Relaxed surfaces of InCl (F-43m)

Miller indices refer to the conventional cell with roughly a = 6.8 Å. A slab's termination, or an adsorbate's site, needn't be the most stable one. Unless it was free, the lattice is the bulk crystal's, which may come from another functional.

A (100) slab (8 Cl and 8 In atoms), relaxed in r2SCAN+rVV10 with the first 6 atoms held:
16
Lattice="7.0006 0 0 0 7.0006 0 0 0 28.3412" pbc="T T F"
In 3.5 0 12.42
In 0 3.5 12.42
Cl 5.25 1.75 14.171
Cl 1.75 5.25 14.171
In 0 0 15.921
In 3.5 3.5 15.921
In 6.946 0.055 9.123
In 3.555 3.446 9.123
Cl 1.75 5.25 9.947
Cl 1.75 1.75 10.643
Cl 5.25 5.25 10.643
Cl 1.75 1.75 17.698
Cl 5.25 5.25 17.698
Cl 5.25 1.75 18.394
In 0.055 3.555 19.218
In 3.446 6.946 19.218

A (100) slab (8 Cl and 8 In atoms), relaxed in r2SCAN+rVV10 with the first 6 atoms held:
16
Lattice="7.0006 0 0 0 7.0006 0 0 0 28.3412" pbc="T T F"
Cl 5.25 1.75 12.42
Cl 1.75 5.25 12.42
In 0 0 14.171
In 3.5 3.5 14.171
Cl 1.75 1.75 15.921
Cl 5.25 5.25 15.921
In 0 0 7.112
Cl 1.342 1.342 8.968
Cl 5.659 5.659 8.968
In 3.5 0 10.656
In 0 3.5 10.656
In 3.5 0 17.685
In 0 3.5 17.685
Cl 4.842 2.158 19.373
Cl 2.158 4.842 19.373
In 3.5 3.5 21.229

A (100) slab (12 Cl and 12 In atoms), relaxed in r2SCAN+rVV10 with the first 6 atoms held:
24
Lattice="7.0006 0 0 0 7.0006 0 0 0 35.3419" pbc="T T F"
Cl 1.75 1.75 15.921
Cl 5.25 5.25 15.921
In 3.5 0 17.671
In 0 3.5 17.671
Cl 5.25 1.75 19.421
Cl 1.75 5.25 19.421
In 0 0 7.112
Cl 1.342 1.342 8.968
Cl 5.659 5.659 8.968
In 3.5 0 10.656
In 0 3.5 10.656
Cl 5.25 1.75 12.42
Cl 1.75 5.25 12.42
In 0 0 14.171
In 3.5 3.5 14.171
In 0 0 21.171
In 3.5 3.5 21.171
Cl 1.75 1.75 22.921
Cl 5.25 5.25 22.921
In 3.5 0 24.685
In 0 3.5 24.685
Cl 4.842 2.158 26.374
Cl 2.158 4.842 26.374
In 3.5 3.5 28.23
